Relaxed structures: In0.1875Ga0.8125As0.0625Sb0.9375/In0.25Al0.5625Ga0.1875As0.5625Sb0.4375 on GaSb(001)

Each layer is strained to the substrate's lattice, and an alloy is one quasirandom cell.

Bulk In0.25Al0.5625Ga0.1875As0.5625Sb0.4375, strained in its (001) plane (9 Al, 9 As, 3 Ga, 4 In and 7 Sb atoms), relaxed in r2SCAN+rVV10:
32
Lattice="8.6394 0 0 0 8.6394 0 0 0 11.6637" pbc="T T T"
Al 4.319 4.197 0.557
In 8.628 4.341 0.693
In 4.307 0.06 0.758
Ga 0.01 8.607 0.865
Sb 2.284 4.375 2.237
Sb 6.344 4.376 2.247
As 2.098 8.575 2.238
As 6.537 8.58 2.249
Al 2.277 6.605 3.702
Al 6.354 6.592 3.724
In 2.162 2.052 3.791
In 6.479 2.073 3.826
Sb 0.011 6.505 5.152
As 4.3 6.557 5.172
As 0.022 2.119 5.317
As 4.301 2.125 5.325
Al 4.229 4.347 6.497
Al 4.305 0.003 6.601
Al 0.117 4.224 6.594
Ga 0.008 0.065 6.685
As 6.435 0.039 7.945
As 2.2 0.021 7.964
As 2.192 4.297 7.969
Sb 6.474 4.304 7.967
Al 2.165 6.504 9.239
Al 2.264 2.13 9.347
Al 6.477 6.622 9.312
Ga 6.382 2.056 9.421
Sb 0.007 2.022 10.845
As 4.301 2.17 10.803
Sb 4.305 6.43 10.786
Sb 0.017 6.618 10.794

A superlattice of the two layers (12 Al, 15 As, 24 Ga, 12 In and 33 Sb atoms), relaxed in r2SCAN:
96
Lattice="8.6394 0 0 0 8.6394 0 0 0 36.1244" pbc="T T T"
Ga 4.323 4.36 0.721
Ga 8.626 4.285 0.844
In 0.013 0.025 0.896
Ga 4.309 8.612 0.876
Sb 2.196 4.341 2.302
Sb 6.433 4.33 2.324
Sb 2.254 8.614 2.521
Sb 6.387 8.624 2.479
Ga 2.214 2.232 3.892
Ga 6.412 2.198 3.9
Ga 6.44 6.433 3.928
Ga 2.193 6.399 3.966
Sb 8.636 2.267 5.337
Sb 8.618 6.357 5.416
Sb 4.308 2.19 5.49
Sb 4.337 6.435 5.525
In 0.026 0.02 6.963
Ga 4.3 0.009 6.985
Ga 8.563 4.278 7.041
Ga 4.401 4.293 7.064
As 6.473 4.226 8.431
Sb 6.394 0.09 8.547
Sb 2.173 4.311 8.518
Sb 2.249 8.63 8.639
Ga 6.443 2.3 9.99
In 6.444 6.343 10.006
Ga 2.194 2.199 10.092
Ga 2.202 6.424 10.104
Sb 8.614 2.266 11.507
Sb 4.341 2.231 11.631
Sb 0.069 6.368 11.61
Sb 4.259 6.427 11.74
Ga 4.324 0.041 13.129
In 8.623 0.028 13.148
Ga 0.019 4.284 13.191
Ga 4.301 4.291 13.295
Sb 2.253 0.037 14.747
Sb 6.375 0.01 14.76
Sb 2.12 4.279 14.796
Sb 6.518 4.298 14.753
Ga 2.172 6.506 16.241
Ga 6.468 6.485 16.248
Ga 2.153 2.126 16.344
Ga 6.486 2.139 16.305
Sb 4.331 2.209 17.825
Sb 4.32 6.411 17.765
Sb 8.638 6.606 17.75
Sb 8.627 2.018 17.867
Al 4.318 4.328 19.364
In 8.638 4.358 19.355
In 4.344 8.609 19.482
Ga 8.627 8.576 19.525
As 2.09 8.547 20.904
Sb 2.247 4.404 20.97
Sb 6.39 4.41 20.973
As 6.558 8.554 20.97
Al 2.254 6.622 22.426
In 2.161 2.034 22.457
In 6.483 2.073 22.511
Al 6.38 6.598 22.468
Sb 0.017 6.513 23.893
As 4.297 6.561 23.869
As 0.028 2.118 23.998
As 4.297 2.123 23.998
Al 4.227 4.344 25.183
Al 4.305 0.009 25.289
Al 0.121 4.214 25.291
Ga 0.011 0.08 25.387
As 6.437 0.047 26.629
As 2.202 0.03 26.651
As 2.196 4.295 26.655
Sb 6.472 4.302 26.653
Al 2.163 6.508 27.912
Al 2.263 2.132 28.028
Al 6.48 6.628 27.99
Ga 6.383 2.054 28.106
Sb 0.011 2.03 29.524
As 4.297 2.156 29.469
Sb 4.302 6.445 29.45
Sb 0.021 6.617 29.472
Al 4.319 4.194 30.844
In 8.623 4.345 31.046
In 4.287 0.062 31.111
Ga 0.021 8.613 31.202
Sb 2.314 4.38 32.537
Sb 6.308 4.375 32.552
As 2.089 8.594 32.617
As 6.539 8.59 32.566
Al 2.297 6.579 34.024
Al 6.333 6.594 34.01
In 2.173 2.106 34.148
In 6.462 2.08 34.139
Sb 8.632 6.404 35.379
As 4.318 6.566 35.495
As 8.636 2.235 35.616
As 4.318 2.104 35.683
